Relaxed point defects in CsBa6Zr7O21 (R-3)

Each is one defect in a periodic cell, named by the atoms that it adds and removes. Nearby atoms may have rearranged, and its site needn't be the most stable one. Unless it was free, the lattice is the bulk crystal's, which may come from another functional.

One O vacancy (Ba12Cs2O41Zr14), relaxed in r2SCAN:
69
Lattice="-7.8854 -4.5526 4.8684 0 9.1053 4.8684 -7.8854 4.5526 -4.8684" pbc="T T T"
O -3.943 2.276 -2.434
O -6.702 3.277 -2.393
O -9.632 4.203 -2.367
O -7.319 6.221 -2.357
Zr -7.894 4.535 -1.21
O -10.524 0.84 -0.108
O -8.374 2.734 -0.109
O -3.347 3.971 -0.104
O -6.15 4.888 -0.051
Ba -6.781 7.806 -0.078
Cs 0 0 0
O -2.911 1.034 0.01
O -13.372 2.007 0.044
Ba -5.566 2.005 -0.018
Ba -11.321 3.971 -0.032
O -9.036 5.858 -0.011
O -3.943 6.829 0
O -9.593 8.76 -0.025
O -7.325 10.623 0.026
Zr -3.396 -0.629 1.221
Zr -14.644 3.244 1.223
Zr -4.459 5.165 1.164
Zr -10.135 7.149 1.241
Zr -5.667 11.073 1.246
Zr -9.121 1.418 1.323
O -9.468 -0.408 2.255
O -7.268 1.444 2.302
O -3.943 -2.276 2.434
Ba -12.47 0.633 2.446
O -10.257 2.543 2.424
O -4.955 3.527 2.396
Cs -7.885 4.553 2.434
O 0 4.553 2.434
O -2.773 5.495 2.376
Ba -13.536 6.519 2.412
O -5.514 6.563 2.445
O -11.3 8.483 2.357
Ba -3.301 8.472 2.422
Ba -9.065 10.452 2.36
Ba -6.706 -1.346 2.508
O -4.471 0.622 2.511
Ba -2.234 2.586 2.456
O -12.998 3.61 2.492
O -10.816 5.578 2.473
O -8.503 7.661 2.566
O -6.302 9.513 2.613
Zr -6.649 7.687 3.546
Zr -10.103 -1.967 3.622
Zr -5.636 1.956 3.627
Zr -1.127 5.861 3.645
Zr -12.375 9.735 3.647
Zr -11.312 3.94 3.704
O -8.446 -1.518 4.843
O -2.399 7.098 4.824
O -6.177 0.345 4.894
Ba -8.99 1.299 4.946
O -3.943 2.276 4.868
O -6.735 3.248 4.88
O -9.62 4.217 4.92
Ba -4.45 5.134 4.9
Ba -10.205 7.1 4.887
O -12.86 8.071 4.858
O -12.424 5.134 4.973
O -7.397 6.371 4.977
O -5.247 8.265 4.977
Zr -7.877 4.57 6.078
O -8.452 2.884 7.225
O -6.139 4.902 7.235
O -9.069 5.828 7.261
